Relaxed structures: NiSb2 with Pd on 4 of 8 Ni sites

The cell and atoms relaxed within their starting symmetry. The learned potential PET-MAD chose the sites of any additives.

The crystal (NiPdSb4), relaxed in r2SCAN:
{"group": "P2/m", "cell": {"a": 5.312, "b": 3.942, "c": 6.452, "beta": 90.18}, "sites": [["Ni", "1a", 0, 0, 0], ["Pd", "1h", 0.5, 0.5, 0.5], ["Sb", "2m", 0.203, 0, 0.3541], ["Sb", "2n", 0.2748, 0.5, 0.8716]]}
